Relaxed structures from a DFT study of these cases:
- a single Cu adatom on β-Si3N4(10-10) with 4.5 NH2 and 4.5 NH per nm²
- a 2-atom Cu cluster on β-Si3N4(10-10) with 4.5 NH2 and 4.5 NH per nm²
- a 3-atom Cu cluster on β-Si3N4(10-10) with 4.5 NH2 and 4.5 NH per nm²
- a 4-atom Cu cluster on β-Si3N4(10-10) with 4.5 NH2 and 4.5 NH per nm²
- a 5-atom Cu cluster on β-Si3N4(10-10) with 4.5 NH2 and 4.5 NH per nm²
- a 6-atom Cu cluster on β-Si3N4(10-10) with 4.5 NH2 and 4.5 NH per nm²

They can include metastable forms and reference structures, such as a clean host or a free molecule. Learned potentials proposed many of the starting structures, and made any amorphous part.

A slab (Cu6H30N54Si36), relaxed in rev-vdW-DF2 with the first 48 atoms held:
126
Lattice="11.5584 0 0 -1.5723 11.451 0 0 0 27.6" pbc="T T F"
H 10.956 0.417 2
H 8.768 2.326 2
H 6.58 4.234 2
H 4.391 6.142 2
H 2.203 8.051 2
H 0.014 9.96 2
H 4.838 0.961 3.159
H 2.649 2.87 3.159
H 0.461 4.778 3.159
H 9.831 6.686 3.159
H 7.642 8.595 3.159
H 5.454 10.504 3.159
Si 10.872 0.317 3.477
Si 8.683 2.225 3.477
Si 6.495 4.134 3.477
Si 4.306 6.042 3.477
Si 2.118 7.951 3.477
Si -0.071 9.859 3.477
N 5.232 0.477 3.956
N 9.247 0.663 3.975
N 3.044 2.386 3.956
N 7.058 2.571 3.975
N 0.855 4.294 3.956
N 4.87 4.48 3.975
N 10.225 6.203 3.956
N 2.681 6.388 3.975
N 8.037 8.111 3.956
N 0.493 8.297 3.975
N 5.848 10.02 3.956
N 9.863 10.205 3.975
N 0.355 1.511 4.179
N 9.725 3.42 4.179
N 7.536 5.328 4.179
N 5.348 7.237 4.179
N 3.159 9.145 4.179
N 0.971 11.054 4.179
Si 1.998 1.186 4.629
Si -0.19 3.095 4.629
Si 9.18 5.004 4.629
Si 6.991 6.912 4.629
Si 4.803 8.82 4.629
Si 2.614 10.729 4.629
Si 6.138 1.516 4.997
Si 3.95 3.425 4.997
Si 1.761 5.333 4.997
Si -0.427 7.242 4.997
Si 8.943 9.15 4.997
Si 6.754 11.059 4.997
N 7.245 0.593 5.95
N 7.87 10.131 5.95
N 5.075 2.507 5.967
N 2.883 4.418 5.962
N 0.692 6.327 5.961
N 10.061 8.24 5.967
N 2.099 1.28 6.365
N -0.079 3.193 6.354
N 9.288 5.094 6.365
N 7.11 7.007 6.367
N 4.924 8.931 6.371
N 2.719 10.835 6.366
Si 3.245 0.391 7.329
Si 1.051 2.298 7.321
Si 10.435 4.194 7.32
Si 8.249 6.11 7.33
Si 6.059 8.018 7.327
Si 3.86 9.933 7.326
Si 7.388 0.752 7.675
Si 5.206 2.655 7.706
Si 3.011 4.562 7.701
Si 0.827 6.466 7.7
Si 10.198 8.384 7.706
Si 8.017 10.286 7.676
N 9.034 0.42 8.073
N 6.857 2.333 8.205
N 4.659 4.236 8.184
N 2.482 6.159 8.178
N 0.282 8.052 8.181
N 9.658 9.975 8.204
N 4.164 1.443 8.332
N 1.972 3.35 8.307
N -0.219 5.26 8.307
N 9.153 7.175 8.334
N 6.981 9.078 8.311
N 4.774 11 8.308
N 0.139 1.28 8.405
N 9.542 3.157 8.4
N 7.355 5.095 8.44
N 5.169 6.992 8.425
N 2.959 8.919 8.425
N 0.783 10.825 8.438
Si 10.052 1.567 8.855
Si 7.929 3.525 8.886
Si 5.711 5.41 8.888
Si 3.534 7.348 8.873
Si 1.315 9.242 8.889
Si -0.85 11.183 8.891
H 3.784 1.6 9.268
H 1.804 3.312 9.324
H -0.207 5.067 9.321
H 9.39 6.804 9.257
H 7.157 8.754 9.26
H 4.452 11.096 9.269
N 9.741 1.152 10.504
N 5.6 5.173 10.607
N 1.1 9.091 10.607
H 8.982 0.511 10.729
N 7.965 3.52 10.67
N 3.447 7.246 10.654
N -0.854 11.219 10.672
H 7.122 4.013 11.009
H 4.716 4.824 11.008
H 0.864 8.17 11.008
H -0.283 10.435 11.026
H 9.749 11.137 11.036
H 7.953 2.57 11.054
H 4.364 7.051 11.062
H 3.089 8.116 11.053
H 6.064 5.82 11.247
Cu 1.121 1.667 11.251
H 10.121 1.687 11.294
Cu 9.805 4.148 11.252
H 1.667 9.645 11.251
Cu 2.148 5.751 11.382
Cu 0.549 3.91 11.604
Cu 2.78 3.404 11.777
Cu -0.267 6.045 11.774

A slab (Cu6H30N54Si36), relaxed in PBEsol with the first 48 atoms held:
126
Lattice="11.5584 0 0 -1.5723 11.451 0 0 0 27.6" pbc="T T F"
H 10.956 0.417 2
H 8.768 2.326 2
H 6.58 4.234 2
H 4.391 6.142 2
H 2.203 8.051 2
H 0.014 9.96 2
H 4.838 0.961 3.159
H 2.649 2.87 3.159
H 0.461 4.778 3.159
H 9.831 6.686 3.159
H 7.642 8.595 3.159
H 5.454 10.504 3.159
Si 10.872 0.317 3.477
Si 8.683 2.225 3.477
Si 6.495 4.134 3.477
Si 4.306 6.042 3.477
Si 2.118 7.951 3.477
Si -0.071 9.859 3.477
N 5.232 0.477 3.956
N 9.247 0.663 3.975
N 3.044 2.386 3.956
N 7.058 2.571 3.975
N 0.855 4.294 3.956
N 4.87 4.48 3.975
N 10.225 6.203 3.956
N 2.681 6.388 3.975
N 8.037 8.111 3.956
N 0.493 8.297 3.975
N 5.848 10.02 3.956
N 9.863 10.205 3.975
N 0.355 1.511 4.179
N 9.725 3.42 4.179
N 7.536 5.328 4.179
N 5.348 7.237 4.179
N 3.159 9.145 4.179
N 0.971 11.054 4.179
Si 1.998 1.186 4.629
Si -0.19 3.095 4.629
Si 9.18 5.004 4.629
Si 6.991 6.912 4.629
Si 4.803 8.82 4.629
Si 2.614 10.729 4.629
Si 6.138 1.516 4.997
Si 3.95 3.425 4.997
Si 1.761 5.333 4.997
Si -0.427 7.242 4.997
Si 8.943 9.15 4.997
Si 6.754 11.059 4.997
N 7.256 0.597 5.949
N 5.064 2.509 5.949
N 2.875 4.418 5.953
N 0.687 6.325 5.954
N 10.064 8.239 5.959
N 7.868 10.14 5.955
N 2.129 1.295 6.355
N -0.066 3.201 6.358
N 9.299 5.105 6.372
N 7.106 6.999 6.372
N 4.928 8.903 6.362
N 2.753 10.827 6.356
Si 3.252 0.371 7.304
Si 1.056 2.28 7.311
Si 10.417 4.168 7.318
Si 8.216 6.084 7.334
Si 6.044 7.995 7.334
Si 3.866 9.903 7.315
Si 7.384 0.72 7.678
Si 5.195 2.638 7.679
Si 3.006 4.546 7.683
Si 0.834 6.476 7.678
Si 10.201 8.386 7.696
Si 7.998 10.265 7.687
N 6.838 2.297 8.129
N 4.646 4.22 8.149
N 9.017 0.387 8.179
N 2.454 6.127 8.159
N 0.283 8.049 8.167
N 9.642 9.957 8.156
N 0.13 1.246 8.349
N 4.147 1.433 8.32
N 1.944 3.353 8.317
N -0.26 5.285 8.315
N 6.995 9.027 8.318
N 0.76 10.769 8.322
N 4.772 10.963 8.324
N 9.52 3.159 8.411
N 7.321 5.043 8.395
N 5.14 6.974 8.419
N 9.236 7.081 8.388
N 2.973 8.875 8.39
H 10.015 6.365 8.588
Si -0.844 11.149 8.826
Si 10.064 1.583 8.875
Si 7.864 3.471 8.884
Si 5.696 5.4 8.879
Si 3.504 7.3 8.88
Si 1.348 9.233 8.881
H 4.478 0.992 9.18
H 2.201 2.969 9.226
H 5.111 10.521 9.18
H -0.081 4.978 9.275
H 7.177 8.72 9.292
Cu 8.946 7.345 10.314
N 9.99 1.428 10.593
N 7.537 3.303 10.565
N 5.565 5.271 10.627
N 3.395 7.011 10.584
N 1.326 9.255 10.598
N -0.87 11.097 10.59
H 7.616 2.359 10.944
H 5.851 4.321 10.923
H 4.605 5.537 10.912
H 0.201 0.473 10.958
H 9.499 0.647 11.029
H 2.461 6.904 10.986
H 0.084 10.984 10.967
H 0.546 8.775 11.107
H 2.215 9.08 11.062
H 9.981 2.265 11.176
H 8.012 3.991 11.194
H 4.001 7.548 11.21
Cu 9.764 9.487 11.258
Cu 6.924 6.434 11.41
Cu -0.911 7.422 12.032
Cu 9.076 5.727 12.14
Cu 8.316 8.028 12.379

A slab (Cu6H30N54Si36), relaxed in rev-vdW-DF2 with the first 48 atoms held:
126
Lattice="11.5584 0 0 -1.5723 11.451 0 0 0 27.6" pbc="T T F"
H 10.956 0.417 2
H 8.768 2.326 2
H 6.58 4.234 2
H 4.391 6.142 2
H 2.203 8.051 2
H 0.014 9.96 2
H 4.838 0.961 3.159
H 2.649 2.87 3.159
H 0.461 4.778 3.159
H 9.831 6.686 3.159
H 7.642 8.595 3.159
H 5.454 10.504 3.159
Si 10.872 0.317 3.477
Si 8.683 2.225 3.477
Si 6.495 4.134 3.477
Si 4.306 6.042 3.477
Si 2.118 7.951 3.477
Si -0.071 9.859 3.477
N 5.232 0.477 3.956
N 9.247 0.663 3.975
N 3.044 2.386 3.956
N 7.058 2.571 3.975
N 0.855 4.294 3.956
N 4.87 4.48 3.975
N 10.225 6.203 3.956
N 2.681 6.388 3.975
N 8.037 8.111 3.956
N 0.493 8.297 3.975
N 5.848 10.02 3.956
N 9.863 10.205 3.975
N 0.355 1.511 4.179
N 9.725 3.42 4.179
N 7.536 5.328 4.179
N 5.348 7.237 4.179
N 3.159 9.145 4.179
N 0.971 11.054 4.179
Si 1.998 1.186 4.629
Si -0.19 3.095 4.629
Si 9.18 5.004 4.629
Si 6.991 6.912 4.629
Si 4.803 8.82 4.629
Si 2.614 10.729 4.629
Si 6.138 1.516 4.997
Si 3.95 3.425 4.997
Si 1.761 5.333 4.997
Si -0.427 7.242 4.997
Si 8.943 9.15 4.997
Si 6.754 11.059 4.997
N 7.253 0.591 5.952
N 5.06 2.503 5.952
N 2.872 4.413 5.956
N 0.686 6.325 5.959
N 10.062 8.238 5.966
N 7.869 10.14 5.958
N 2.124 1.295 6.358
N -0.074 3.199 6.361
N 9.294 5.105 6.379
N 7.104 6.998 6.378
N 4.924 8.9 6.365
N 2.75 10.826 6.358
Si 3.252 0.374 7.31
Si 1.054 2.284 7.317
Si 10.419 4.173 7.329
Si 8.213 6.086 7.346
Si 6.043 7.997 7.343
Si 3.867 9.906 7.321
Si 7.391 0.727 7.683
Si 5.202 2.644 7.682
Si 3.011 4.553 7.688
Si 0.837 6.479 7.687
Si 10.206 8.396 7.705
Si 8.006 10.275 7.694
N 6.848 2.309 8.124
N 4.656 4.231 8.148
N 9.027 0.398 8.183
N 2.463 6.137 8.161
N 0.286 8.054 8.187
N 9.65 9.968 8.174
N 4.15 1.441 8.316
N 1.946 3.361 8.315
N -0.247 5.282 8.322
N 7.003 9.033 8.316
N 0.766 10.78 8.342
N 4.779 10.969 8.32
N 0.137 1.261 8.376
N 9.527 3.171 8.438
N 7.329 5.054 8.431
N 5.15 6.985 8.45
N 9.223 7.101 8.408
N 2.98 8.884 8.409
H 9.973 6.397 8.657
Si -0.837 11.162 8.849
Si 10.067 1.592 8.896
Si 7.867 3.475 8.901
Si 5.697 5.403 8.902
Si 3.508 7.306 8.899
Si 1.356 9.242 8.898
H 4.361 1.09 9.249
H 5.009 10.605 9.244
H 2.099 3.057 9.276
H -0.087 4.988 9.289
H 7.126 8.771 9.305
Cu 8.913 7.361 10.383
N 9.969 1.422 10.611
N 7.523 3.262 10.578
N 3.373 7.005 10.601
N 1.348 9.268 10.618
N -0.848 11.117 10.62
N 5.547 5.244 10.65
H 7.579 2.304 10.924
H 5.826 4.295 10.941
H 4.587 5.485 10.939
H 0.245 0.495 10.998
H 9.5 0.629 11.048
H 2.436 6.885 10.99
H 0.105 11.003 10.992
H 0.588 8.79 11.142
H 2.24 9.114 11.081
H 9.986 2.24 11.217
H 8.005 3.905 11.234
H 3.964 7.532 11.247
Cu 9.749 9.513 11.361
Cu 6.884 6.431 11.52
Cu -0.892 7.406 12.093
Cu 9.077 5.693 12.205
Cu 8.296 8.035 12.486
